Relaxed structures: P42/mnm MnO2(100) on Fd-3m Si(100)

6 cells of MnO2(100) on 5 of Si(100), with [010] along [01-3]; the film is strained by +0.0% and −2.0% in the plane and +1.2% along its normal. The learned potential PET-MAD placed the film on the substrate, for up to three pairs of terminations. DFT then relaxed up to 6 Å on each side of the interface, with the rest of the substrate held and the rest of the film rigid, and the same atoms of each slab alone.

The strained slab of P42/mnm MnO2(100) alone (60 Mn and 120 O atoms), relaxed in r2SCAN+rVV10:
180
Lattice="3.8403 7.6806 0 -7.6806 3.8403 0 0 0 35.84" pbc="T T F"
O -1.075 1.063 7.054
O -3.635 2.344 7.054
O -6.195 3.624 7.054
O 0.846 4.904 7.054
O -1.714 6.184 7.054
O -4.275 7.464 7.054
Mn 1.848 3.708 7.977
Mn -0.712 4.988 7.977
Mn -3.272 6.268 7.977
Mn 3.768 7.548 7.977
Mn 1.208 8.828 7.977
Mn -1.353 10.108 7.977
O 0.1 3.414 8.708
O -2.46 4.694 8.708
O -5.02 5.974 8.708
O 2.021 7.254 8.708
O -0.54 8.534 8.708
O -3.1 9.814 8.708
O 0.447 0.906 9.347
O -2.114 2.186 9.347
O -4.674 3.466 9.347
O 2.367 4.746 9.347
O -0.193 6.026 9.347
O -2.754 7.306 9.347
Mn -0.415 2.384 10.144
Mn -2.975 3.664 10.144
Mn -5.535 4.944 10.144
Mn 1.506 6.224 10.144
Mn -1.055 7.504 10.144
Mn -3.615 8.784 10.144
O 1.257 2.526 10.962
O -1.304 3.806 10.962
O -3.864 5.087 10.962
O 3.177 6.367 10.962
O 0.617 7.647 10.962
O -1.944 8.927 10.962
O -0.986 1.242 11.556
O -3.546 2.522 11.556
O -6.106 3.803 11.556
O 0.934 5.083 11.556
O -1.626 6.363 11.556
O -4.186 7.643 11.556
Mn 1.823 3.661 12.377
Mn -0.738 4.941 12.377
Mn -3.298 6.222 12.377
Mn 3.743 7.502 12.377
Mn 1.183 8.782 12.377
Mn -1.378 10.062 12.377
O 0.16 3.529 13.223
O -2.4 4.809 13.223
O -4.96 6.089 13.223
O 2.08 7.369 13.223
O -0.48 8.649 13.223
O -3.04 9.929 13.223
O 0.48 0.969 13.748
O -2.081 2.249 13.748
O -4.641 3.529 13.748
O 2.4 4.809 13.748
O -0.16 6.089 13.748
O -2.721 7.369 13.748
Mn -0.418 2.382 14.594
Mn -2.978 3.662 14.594
Mn -5.538 4.942 14.594
Mn 1.502 6.222 14.594
Mn -1.058 7.502 14.594
Mn -3.618 8.782 14.594
O 1.244 2.515 15.44
O -1.316 3.795 15.44
O -3.876 5.075 15.44
O 3.164 6.355 15.44
O 0.604 7.635 15.44
O -1.956 8.915 15.44
O -0.996 1.235 15.965
O -3.556 2.515 15.965
O -6.116 3.795 15.965
O 0.924 5.075 15.965
O -1.636 6.355 15.965
O -4.196 7.635 15.965
Mn 1.823 3.661 16.811
Mn -0.738 4.941 16.811
Mn -3.298 6.222 16.811
Mn 3.743 7.502 16.811
Mn 1.183 8.782 16.811
Mn -1.378 10.062 16.811
O 0.16 3.529 17.657
O -2.4 4.809 17.657
O -4.96 6.089 17.657
O 2.08 7.369 17.657
O -0.48 8.649 17.657
O -3.04 9.929 17.657
O 0.48 0.969 18.182
O -2.081 2.249 18.182
O -4.641 3.529 18.182
O 2.4 4.809 18.182
O -0.16 6.089 18.182
O -2.721 7.369 18.182
Mn -0.418 2.382 19.028
Mn -2.978 3.662 19.028
Mn -5.538 4.942 19.028
Mn 1.502 6.222 19.028
Mn -1.058 7.502 19.028
Mn -3.618 8.782 19.028
O 1.244 2.515 19.875
O -1.316 3.795 19.875
O -3.876 5.075 19.875
O 3.164 6.355 19.875
O 0.604 7.635 19.875
O -1.956 8.915 19.875
O -0.996 1.235 20.399
O -3.556 2.515 20.399
O -6.116 3.795 20.399
O 0.924 5.075 20.399
O -1.636 6.355 20.399
O -4.196 7.635 20.399
Mn 1.823 3.661 21.245
Mn -0.738 4.941 21.245
Mn -3.298 6.222 21.245
Mn 3.743 7.502 21.245
Mn 1.183 8.782 21.245
Mn -1.378 10.062 21.245
O 0.16 3.529 22.091
O -2.4 4.809 22.091
O -4.96 6.089 22.091
O 2.08 7.369 22.091
O -0.48 8.649 22.091
O -3.04 9.929 22.091
O 0.48 0.969 22.616
O -2.081 2.249 22.616
O -4.641 3.529 22.616
O 2.4 4.809 22.616
O -0.16 6.089 22.616
O -2.721 7.369 22.616
Mn -0.418 2.382 23.462
Mn -2.978 3.662 23.462
Mn -5.538 4.942 23.462
Mn 1.502 6.222 23.462
Mn -1.058 7.502 23.462
Mn -3.618 8.782 23.462
O 1.249 2.514 24.301
O -1.311 3.794 24.301
O -3.871 5.074 24.301
O 3.169 6.354 24.301
O 0.609 7.634 24.301
O -1.951 8.914 24.301
O -0.99 1.233 24.868
O -3.55 2.513 24.868
O -6.11 3.793 24.868
O 0.93 5.073 24.868
O -1.63 6.353 24.868
O -4.19 7.634 24.868
Mn 1.823 3.657 25.698
Mn -0.738 4.937 25.698
Mn -3.298 6.217 25.698
Mn 3.743 7.497 25.698
Mn 1.182 8.778 25.698
Mn -1.378 10.058 25.698
O 0.125 3.464 26.494
O -2.435 4.744 26.494
O -4.995 6.024 26.494
O 2.045 7.304 26.494
O -0.515 8.584 26.494
O -3.075 9.864 26.494
O 0.415 0.839 27.169
O -2.145 2.119 27.169
O -4.705 3.399 27.169
O 2.335 4.679 27.169
O -0.225 5.959 27.169
O -2.785 7.239 27.169
Mn -0.382 2.446 27.929
Mn -2.942 3.726 27.929
Mn -5.502 5.006 27.929
Mn 1.538 6.286 27.929
Mn -1.022 7.566 27.929
Mn -3.582 8.846 27.929
O 1.138 2.287 28.899
O -1.422 3.567 28.899
O -3.982 4.847 28.899
O 3.059 6.127 28.899
O 0.498 7.407 28.899
O -2.062 8.688 28.899
